Relaxed structures: Pm-3m TiTc(111) on Fm-3m Ag(111)

3 cells of TiTc(111) on 7 of Ag(111), with [1-21] along [2-31]; the film is strained by +1.0% and +1.0% in the plane and −1.1% along its normal. The learned potential PET-MAD placed the film on the substrate, for up to three pairs of terminations. DFT then relaxed up to 6 Å on each side of the interface, with the rest of the substrate held and the rest of the film rigid, and the same atoms of each slab alone.

The interface (35 Ag, 21 Tc and 21 Ti atoms), relaxed in r2SCAN+rVV10:
77
Lattice="-1.4434 7.5003 0 -5.7737 -5.0002 0 0 0 35.84" pbc="T T F"
Ag -5.772 -3.334 6.68
Ag -4.329 -0.834 6.68
Ag -1.442 -0.834 6.68
Ag -5.772 1.666 6.68
Ag -2.886 1.666 6.68
Ag -4.329 4.166 6.68
Ag -1.442 4.166 6.68
Ag -4.329 -2.504 9.039
Ag -5.773 -0.004 9.039
Ag -2.886 -0.004 9.039
Ag -4.329 2.496 9.039
Ag -1.442 2.496 9.039
Ag -2.886 4.996 9.039
Ag -1.442 7.497 9.039
Ag -5.774 -1.667 11.389
Ag -2.887 -1.667 11.389
Ag -4.33 0.833 11.389
Ag -1.443 0.833 11.389
Ag -5.774 3.333 11.389
Ag -2.887 3.333 11.389
Ag -1.443 5.834 11.389
Ag -2.783 1.523 13.601
Ag -5.944 1.652 13.601
Ag -4.249 4.324 13.602
Ag -5.662 -3.333 13.904
Ag -4.378 -0.743 13.902
Ag -1.488 4.073 13.903
Ag -1.446 -0.832 14.856
Ag -4.328 2.498 15.595
Ag -3.619 -2.349 16.067
Ag -6.257 0.535 16.068
Ag -1.662 1.809 16.07
Ag -5.227 -4.328 17.054
Ag -3.739 0.13 17.055
Ag -2.572 4.192 17.053
Ti -5.772 -1.67 18.135
Ti -1.441 -0.833 18.182
Ti -4.328 2.498 18.334
Tc -3.38 -2.49 18.886
Tc -6.255 0.816 18.887
Tc -1.907 1.671 18.888
Ti -5.304 -4.156 19.87
Ti -3.851 -0.02 19.871
Ti -2.386 4.172 19.869
Tc -5.771 -1.667 20.666
Tc -1.441 -0.835 20.669
Tc -4.327 2.499 20.719
Ti -3.369 -2.494 21.603
Ti -6.258 0.825 21.603
Ti -1.913 1.663 21.602
Tc -5.291 -4.169 22.465
Tc -3.846 -0.004 22.465
Tc -2.403 4.166 22.464
Ti -5.77 -1.669 23.339
Ti -1.44 -0.836 23.339
Ti -4.327 2.498 23.339
Tc -3.365 -2.502 24.22
Tc -6.251 0.831 24.22
Tc -1.921 1.665 24.22
Ti -5.289 -4.169 25.108
Ti -3.846 -0.002 25.108
Ti -2.402 4.165 25.108
Tc -5.771 -1.671 25.985
Tc -1.44 -0.838 25.985
Tc -4.327 2.496 25.985
Ti -3.364 -2.504 26.81
Ti -6.251 0.829 26.81
Ti -1.921 1.662 26.81
Tc -5.286 -4.171 27.886
Tc -3.843 -0.004 27.886
Tc -2.399 4.163 27.886
Ti -5.764 -1.672 28.536
Ti -1.434 -0.839 28.536
Ti -4.321 2.495 28.536
Tc -3.354 -2.502 29.197
Tc -6.241 0.832 29.197
Tc -1.911 1.665 29.197

The strained slab of Pm-3m TiTc(111) alone (21 Tc and 21 Ti atoms), relaxed in r2SCAN+rVV10:
42
Lattice="-1.4434 7.5003 0 -5.7737 -5.0002 0 0 0 24" pbc="T T F"
Ti -5.777 -1.669 6.545
Ti -1.446 -0.836 6.545
Ti -4.333 2.498 6.545
Tc -3.375 -2.501 7.263
Tc -6.262 0.833 7.263
Tc -1.932 1.666 7.263
Ti -5.298 -4.168 8.123
Ti -3.855 -0.002 8.123
Ti -2.411 4.165 8.123
Tc -5.78 -1.668 8.949
Tc -1.45 -0.835 8.949
Tc -4.336 2.499 8.949
Ti -3.373 -2.502 9.855
Ti -6.26 0.832 9.855
Ti -1.93 1.665 9.855
Tc -5.297 -4.169 10.723
Tc -3.854 -0.002 10.723
Tc -2.41 4.165 10.723
Ti -5.777 -1.669 11.608
Ti -1.447 -0.835 11.608
Ti -4.333 2.498 11.608
Tc -3.371 -2.502 12.489
Tc -6.258 0.831 12.489
Tc -1.928 1.665 12.489
Ti -5.296 -4.169 13.378
Ti -3.853 -0.002 13.378
Ti -2.409 4.165 13.378
Tc -5.777 -1.671 14.254
Tc -1.447 -0.838 14.254
Tc -4.334 2.496 14.254
Ti -3.371 -2.504 15.079
Ti -6.258 0.829 15.079
Ti -1.928 1.663 15.079
Tc -5.293 -4.17 16.155
Tc -3.849 -0.004 16.155
Tc -2.406 4.163 16.155
Ti -5.771 -1.672 16.806
Ti -1.44 -0.839 16.806
Ti -4.327 2.495 16.806
Tc -3.361 -2.502 17.466
Tc -6.248 0.832 17.466
Tc -1.918 1.665 17.466

The interface (35 Ag, 21 Tc and 21 Ti atoms), relaxed in r2SCAN+rVV10:
77
Lattice="-1.4434 7.5003 0 -5.7737 -5.0002 0 0 0 35.84" pbc="T T F"
Ag -5.772 -3.334 6.643
Ag -4.329 -0.834 6.643
Ag -1.442 -0.834 6.643
Ag -5.772 1.666 6.643
Ag -2.886 1.666 6.643
Ag -4.329 4.166 6.643
Ag -1.442 4.166 6.643
Ag -4.329 -2.504 9.002
Ag -5.773 -0.004 9.002
Ag -2.886 -0.004 9.002
Ag -4.329 2.496 9.002
Ag -1.442 2.496 9.002
Ag -2.886 4.996 9.002
Ag -1.442 7.497 9.002
Ag -5.774 -1.667 11.352
Ag -2.887 -1.667 11.352
Ag -4.33 0.833 11.352
Ag -1.443 0.833 11.352
Ag -5.774 3.333 11.352
Ag -2.887 3.333 11.352
Ag -1.443 5.834 11.352
Ag -1.418 -0.855 13.652
Ag -4.316 -0.805 13.651
Ag -5.769 1.668 13.702
Ag -2.874 1.707 13.749
Ag -4.355 4.162 13.651
Ag -5.81 -3.344 13.753
Ag -1.41 4.141 13.751
Ag -4.351 -2.402 15.957
Ag -2.788 -0.03 15.954
Ag -2.96 4.927 15.96
Ag -5.673 0.011 16.082
Ag -4.391 2.575 16.086
Ag -1.478 7.402 16.086
Ag -1.439 2.496 16.785
Tc -4.75 -3.749 18.25
Tc -3.743 0.986 18.249
Tc -1.588 5.248 18.25
Ti -5.231 -1.089 18.788
Ti -1.199 0.076 18.79
Ti -3.654 3.495 18.79
Tc -5.771 1.657 19.479
Tc -2.88 -1.673 19.664
Tc -1.437 2.496 19.674
Ti -4.807 -3.328 20.692
Ti -3.359 0.824 20.693
Ti -1.931 4.992 20.691
Tc -5.291 -0.832 21.471
Tc -0.956 -0.003 21.471
Tc -3.848 3.327 21.472
Ti -2.882 -1.671 22.383
Ti -5.77 1.663 22.367
Ti -1.439 2.497 22.397
Tc -4.807 -3.337 23.255
Tc -3.363 0.829 23.255
Tc -1.92 4.996 23.255
Ti -5.288 -0.837 24.136
Ti -0.958 -0.004 24.136
Ti -3.845 3.329 24.136
Tc -2.881 -1.673 25.006
Tc -5.768 1.661 25.006
Tc -1.438 2.494 25.006
Ti -4.806 -3.339 25.854
Ti -3.363 0.828 25.854
Ti -1.92 4.994 25.854
Tc -5.287 -0.841 26.776
Tc -0.957 -0.007 26.776
Tc -3.844 3.326 26.776
Ti -2.881 -1.677 27.636
Ti -5.768 1.657 27.636
Ti -1.438 2.49 27.636
Tc -4.8 -3.346 28.417
Tc -3.357 0.821 28.417
Tc -1.913 4.988 28.417
Ti -5.279 -0.846 29.21
Ti -0.949 -0.013 29.21
Ti -3.836 3.32 29.21

The strained slab of Pm-3m TiTc(111) alone (21 Tc and 21 Ti atoms), relaxed in r2SCAN+rVV10:
42
Lattice="-1.4434 7.5003 0 -5.7737 -5.0002 0 0 0 25.6" pbc="T T F"
Tc -4.747 -3.683 7.335
Tc -3.697 0.941 7.342
Tc -1.661 5.226 7.335
Ti -5.266 -1.007 8.031
Ti -1.144 0.058 8.027
Ti -3.724 3.444 8.031
Tc -5.793 1.668 8.47
Tc -2.898 -1.671 8.779
Tc -1.453 2.5 8.779
Ti -4.816 -3.351 9.743
Ti -3.397 0.838 9.741
Ti -1.921 5.008 9.743
Tc -5.299 -0.843 10.58
Tc -0.975 -0.001 10.575
Tc -3.851 3.336 10.58
Ti -2.889 -1.669 11.484
Ti -5.779 1.663 11.466
Ti -1.447 2.494 11.484
Tc -4.813 -3.338 12.348
Tc -3.369 0.829 12.348
Tc -1.926 4.995 12.348
Ti -5.294 -0.838 13.23
Ti -0.964 -0.005 13.23
Ti -3.85 3.329 13.23
Tc -2.887 -1.673 14.1
Tc -5.774 1.66 14.1
Tc -1.444 2.493 14.1
Ti -4.812 -3.34 14.948
Ti -3.369 0.827 14.948
Ti -1.926 4.994 14.948
Tc -5.293 -0.841 15.869
Tc -0.963 -0.008 15.869
Tc -3.85 3.325 15.869
Ti -2.887 -1.677 16.729
Ti -5.774 1.656 16.729
Ti -1.443 2.489 16.729
Tc -4.806 -3.347 17.511
Tc -3.362 0.82 17.511
Tc -1.919 4.987 17.511
Ti -5.285 -0.847 18.304
Ti -0.955 -0.014 18.304
Ti -3.842 3.32 18.304
